Relaxed structures from a DFT study of 1,2,4-triazole adsorbed on hydroxylated monoclinic HfO2(-111), with 2.3 terminal OH and 2.3 bridging OH per nm²

They can include metastable forms and reference structures, such as a clean host or a free molecule. Learned potentials proposed many of the starting structures, and made any amorphous part.

A slab (C2H15Hf36N3O78), relaxed in r2SCAN+rVV10 with the first 45 atoms held:
134
Lattice="11.8704 0 0 -4.9449 11.0328 0 0 0 32" pbc="T T F"
H 5.751 0.775 5.004
H 0.148 4.439 5
H 6.411 8.122 5.001
O 6.536 0.742 5.556
O 0.933 4.409 5.553
O 7.196 8.091 5.554
H 7.313 2.317 5.789
H 1.708 5.995 5.787
H -3.897 9.674 5.787
O 7.827 3.063 6.194
O 2.221 6.74 6.193
O -3.384 10.418 6.194
O 10.59 0.437 6.717
O 4.985 4.115 6.717
O -0.62 7.793 6.717
O 4.18 0.523 6.891
O -1.425 4.201 6.891
O 4.84 7.878 6.891
O 1.743 1.992 7.309
Hf 9.5 2.307 7.263
O 8.008 5.67 7.308
Hf 3.895 5.984 7.263
O 2.403 9.348 7.307
Hf -1.71 9.662 7.263
Hf 6.26 0.164 7.485
O 8.253 0.694 7.528
Hf 3.756 2.563 7.468
Hf 0.655 3.841 7.484
O 2.648 4.372 7.528
Hf -1.849 6.241 7.467
Hf 6.92 7.519 7.484
O -2.957 8.05 7.527
Hf 4.416 9.918 7.467
Hf 0.508 0.409 7.787
Hf 6.774 4.087 7.787
Hf 1.168 7.764 7.787
O 5.817 2.115 8.188
O 0.213 5.793 8.187
O 6.478 9.47 8.187
O -0.555 2.245 8.378
O 5.71 5.923 8.378
O 0.104 9.6 8.378
O 8.502 3.201 8.729
O 2.897 6.879 8.728
O -2.708 10.556 8.728
O 3.701 2.765 9.436
O -1.908 6.436 9.434
O 4.356 10.119 9.432
O 6.614 0.149 9.789
O 1.006 3.827 9.794
O 7.272 7.501 9.785
O 0.204 0.303 9.941
O 6.47 3.976 9.937
O 0.864 7.651 9.937
Hf 5.492 1.978 10.297
Hf -0.113 5.652 10.295
Hf 6.152 9.332 10.291
Hf 5.995 5.952 10.542
Hf 0.392 9.63 10.545
O 4.229 0.412 10.623
Hf -0.27 2.28 10.583
O -1.38 4.09 10.629
O 4.884 7.766 10.616
O 9.625 1.68 10.684
O 4.018 5.357 10.674
O -1.585 9.036 10.669
Hf -2.7 10.852 10.746
Hf 8.518 3.493 10.753
Hf 2.905 7.17 10.751
Hf 8.36 0.115 10.983
Hf 2.754 3.794 10.987
Hf -2.849 7.478 10.977
O 1.778 1.795 11.349
O 8.033 5.467 11.354
O 2.428 9.142 11.353
O 7.243 1.956 11.508
O 1.627 5.627 11.515
O -3.976 9.312 11.494
O 4.555 3.009 11.846
O -1.05 6.686 11.843
O 5.208 10.357 11.838
O -0.274 2.528 12.615
O 5.977 6.208 12.575
O 0.375 9.872 12.577
O 3.197 7.196 12.924
O -2.409 10.872 12.916
O 8.818 3.531 12.953
O 2.431 3.657 13.084
O -3.186 7.354 13.059
O 3.068 10.995 13.074
Hf 1.466 1.672 13.496
Hf 7.726 5.364 13.495
Hf 2.13 9.03 13.51
O 5.605 1.385 13.732
O 6.259 8.732 13.738
Hf 7.604 1.916 13.797
Hf 4.501 3.204 13.808
O -0.018 5.067 13.789
Hf 1.984 5.596 13.806
Hf -1.112 6.909 13.801
Hf -3.623 9.281 13.8
Hf 5.151 10.555 13.798
O 0.245 0.082 14.025
O 6.513 3.768 14.009
Hf 5.002 7.14 14.039
O 0.907 7.443 14.015
Hf -0.598 10.825 14.031
Hf -1.288 3.505 14.13
O 9.668 1.509 14.359
O 4.058 5.243 14.414
O -1.552 8.925 14.414
O -2.369 5.413 14.546
O 3.276 1.655 14.566
O 3.922 9.011 14.577
O 0.503 2.674 15.113
O 6.685 6.387 15.107
O 1.076 10.067 15.099
H 1.01 3.457 15.474
H 7.2 7.149 15.486
H 1.592 10.817 15.496
O 7.311 1.343 15.732
O 1.722 4.977 15.74
O 7.968 8.683 15.735
H 2.537 4.935 16.247
H 8.101 1.28 16.274
H -3.094 8.626 16.251
N 10.071 3.467 16.401
H -0.382 2.081 16.752
H 8.45 4.734 16.854
N 10.68 2.544 17.171
C 9.127 3.966 17.195
C 10.103 2.535 18.375
N 9.113 3.417 18.423
H 10.427 1.893 19.178

A slab (C2H15Hf36N3O78), relaxed in r2SCAN+rVV10 with the first 45 atoms held:
134
Lattice="11.8704 0 0 -4.9449 11.0328 0 0 0 32" pbc="T T F"
H 5.751 0.775 5.004
H 0.148 4.439 5
H 6.411 8.122 5.001
O 6.536 0.742 5.556
O 0.933 4.409 5.553
O 7.196 8.091 5.554
H 7.313 2.317 5.789
H 1.708 5.995 5.787
H -3.897 9.674 5.787
O 7.827 3.063 6.194
O 2.221 6.74 6.193
O -3.384 10.418 6.194
O 10.59 0.437 6.717
O 4.985 4.115 6.717
O -0.62 7.793 6.717
O 4.18 0.523 6.891
O -1.425 4.201 6.891
O 4.84 7.878 6.891
O 1.743 1.992 7.309
Hf 9.5 2.307 7.263
O 8.008 5.67 7.308
Hf 3.895 5.984 7.263
O 2.403 9.348 7.307
Hf -1.71 9.662 7.263
Hf 6.26 0.164 7.485
O 8.253 0.694 7.528
Hf 3.756 2.563 7.468
Hf 0.655 3.841 7.484
O 2.648 4.372 7.528
Hf -1.849 6.241 7.467
Hf 6.92 7.519 7.484
O -2.957 8.05 7.527
Hf 4.416 9.918 7.467
Hf 0.508 0.409 7.787
Hf 6.774 4.087 7.787
Hf 1.168 7.764 7.787
O 5.817 2.115 8.188
O 0.213 5.793 8.187
O 6.478 9.47 8.187
O -0.555 2.245 8.378
O 5.71 5.923 8.378
O 0.104 9.6 8.378
O 8.502 3.201 8.729
O 2.897 6.879 8.728
O -2.708 10.556 8.728
O 3.702 2.768 9.436
O -1.907 6.436 9.433
O 4.356 10.121 9.433
O 6.615 0.149 9.788
O 1.007 3.831 9.795
O 7.27 7.499 9.785
O 0.203 0.304 9.941
O 6.47 3.975 9.938
O 0.867 7.651 9.939
Hf 5.494 1.978 10.295
Hf -0.114 5.652 10.294
Hf 6.151 9.334 10.293
Hf 5.994 5.952 10.543
Hf 0.394 9.631 10.545
O 4.229 0.412 10.617
Hf -0.272 2.281 10.581
O -1.381 4.09 10.621
O 4.882 7.767 10.616
O 9.625 1.68 10.685
O 4.013 5.358 10.673
O -1.582 9.033 10.67
Hf -2.699 10.85 10.744
Hf 8.518 3.493 10.758
Hf 2.905 7.172 10.751
Hf 8.361 0.116 10.984
Hf 2.755 3.794 10.986
Hf -2.851 7.477 10.974
O 1.781 1.796 11.339
O 8.03 5.467 11.356
O 2.431 9.145 11.355
O 7.24 1.955 11.51
O 1.622 5.628 11.529
O -3.975 9.313 11.486
O 4.555 3.006 11.847
O -1.05 6.676 11.844
O 5.206 10.357 11.84
O -0.276 2.534 12.612
O 5.965 6.199 12.576
O 0.381 9.883 12.577
O 3.196 7.195 12.923
O -2.398 10.864 12.909
O 8.819 3.523 12.956
O 2.433 3.663 13.086
O -3.191 7.361 13.05
O 3.08 11.006 13.08
Hf 1.473 1.662 13.479
Hf 7.726 5.362 13.499
Hf 2.132 9.035 13.511
O 5.606 1.389 13.745
O 6.252 8.734 13.729
Hf 7.6 1.922 13.798
Hf 4.5 3.203 13.809
Hf 1.985 5.604 13.798
Hf -1.118 6.911 13.798
Hf -3.624 9.278 13.797
Hf 5.156 10.56 13.803
O -0.009 5.071 13.854
O 0.243 0.076 13.981
O 6.51 3.766 14.017
Hf 5.004 7.144 14.04
O 0.909 7.449 14.008
Hf -0.598 10.823 14.035
Hf -1.276 3.474 14.159
O 9.665 1.533 14.405
O 4.034 5.243 14.433
O -1.549 8.924 14.415
O -2.372 5.421 14.513
O 3.277 1.653 14.558
O 3.922 9.014 14.577
O 0.531 2.641 15.069
O 6.676 6.388 15.097
O 1.079 10.067 15.101
H 1.077 3.323 15.503
H 7.195 7.136 15.497
H 1.593 10.821 15.495
O 7.336 1.33 15.742
O 7.956 8.68 15.723
O 1.726 5.081 15.812
H 8.166 1.174 16.201
H 2.559 5.053 16.291
H -3.128 8.64 16.273
N -1.522 3.814 16.467
H 0.308 4.845 16.634
H 8.427 3.221 17.104
N -0.62 4.615 17.08
C 9.332 3.769 17.322
C -1.128 4.994 18.257
N 9.537 4.478 18.447
H -0.592 5.63 18.944

A slab (C2H15Hf36N3O78), relaxed in r2SCAN+rVV10 with the first 45 atoms held:
134
Lattice="11.8704 0 0 -4.9449 11.0328 0 0 0 32" pbc="T T F"
H 5.751 0.775 5.004
H 0.148 4.439 5
H 6.411 8.122 5.001
O 6.536 0.742 5.556
O 0.933 4.409 5.553
O 7.196 8.091 5.554
H 7.313 2.317 5.789
H 1.708 5.995 5.787
H -3.897 9.674 5.787
O 7.827 3.063 6.194
O 2.221 6.74 6.193
O -3.384 10.418 6.194
O 10.59 0.437 6.717
O 4.985 4.115 6.717
O -0.62 7.793 6.717
O 4.18 0.523 6.891
O -1.425 4.201 6.891
O 4.84 7.878 6.891
O 1.743 1.992 7.309
Hf 9.5 2.307 7.263
O 8.008 5.67 7.308
Hf 3.895 5.984 7.263
O 2.403 9.348 7.307
Hf -1.71 9.662 7.263
Hf 6.26 0.164 7.485
O 8.253 0.694 7.528
Hf 3.756 2.563 7.468
Hf 0.655 3.841 7.484
O 2.648 4.372 7.528
Hf -1.849 6.241 7.467
Hf 6.92 7.519 7.484
O -2.957 8.05 7.527
Hf 4.416 9.918 7.467
Hf 0.508 0.409 7.787
Hf 6.774 4.087 7.787
Hf 1.168 7.764 7.787
O 5.817 2.115 8.188
O 0.213 5.793 8.187
O 6.478 9.47 8.187
O -0.555 2.245 8.378
O 5.71 5.923 8.378
O 0.104 9.6 8.378
O 8.502 3.201 8.729
O 2.897 6.879 8.728
O -2.708 10.556 8.728
O 3.696 2.762 9.435
O -1.903 6.448 9.438
O 4.358 10.122 9.433
O 6.613 0.146 9.783
O 1.008 3.83 9.791
O 7.275 7.5 9.79
O 0.204 0.302 9.938
O 6.469 3.975 9.938
O 0.867 7.652 9.941
Hf 5.492 1.973 10.294
Hf -0.119 5.657 10.3
Hf 6.153 9.334 10.297
Hf 5.997 5.953 10.541
Hf 0.393 9.631 10.548
O 4.226 0.411 10.622
Hf -0.271 2.28 10.554
O -1.382 4.091 10.613
O 4.883 7.769 10.614
O 9.627 1.682 10.679
O 4.014 5.358 10.673
Hf 2.908 7.175 10.748
O -1.58 9.034 10.682
Hf 8.512 3.492 10.755
Hf -2.7 10.847 10.752
Hf 8.361 0.118 10.985
Hf 2.756 3.792 10.983
Hf -2.847 7.474 10.996
O 1.763 1.793 11.355
O 8.036 5.469 11.355
O 2.432 9.149 11.357
O 7.235 1.946 11.501
O 1.628 5.628 11.521
O -3.969 9.308 11.494
O 4.551 3.005 11.843
O 5.208 10.371 11.841
O -1.05 6.67 11.867
O -0.278 2.562 12.591
O 5.977 6.203 12.567
O 0.389 9.889 12.58
O 8.804 3.508 12.923
O 3.198 7.205 12.916
O -2.409 10.884 12.923
O 2.425 3.655 13.083
O -3.189 7.341 13.085
O 3.086 11.011 13.086
Hf 1.47 1.674 13.506
Hf 7.727 5.355 13.5
Hf 2.132 9.037 13.515
O 5.597 1.386 13.736
O 6.243 8.744 13.695
Hf 7.593 1.923 13.809
Hf 4.499 3.203 13.804
O 0.014 5.072 13.835
Hf 2.001 5.605 13.774
Hf -1.117 6.894 13.838
Hf -3.624 9.276 13.827
Hf 5.153 10.564 13.807
O 0.236 0.091 13.995
O 6.507 3.767 14.01
Hf 5.013 7.151 14.027
O 0.917 7.446 14.028
Hf -0.605 10.822 14.032
Hf -1.265 3.466 14.075
O 9.665 1.565 14.412
O 4.061 5.241 14.391
O -1.542 8.928 14.383
O -2.353 5.335 14.516
O 3.264 1.666 14.572
O 3.923 9.017 14.578
O 0.429 2.673 15.108
O 6.68 6.401 15.089
O 1.068 10.059 15.113
H 0.965 3.369 15.543
H 7.183 7.188 15.458
H 1.583 10.811 15.511
O 7.301 1.332 15.733
O 7.92 8.68 15.709
O 1.824 5.031 15.772
H 2.675 4.977 16.216
H 8.083 1.303 16.292
H -3.266 8.416 16.351
H 0.541 5.503 16.581
H -0.236 7.975 16.65
N -0.4 5.856 16.89
C -0.853 7.118 16.881
N -1.387 5.011 17.241
N -2.136 7.138 17.238
C -2.41 5.829 17.448
H 8.486 5.466 17.732
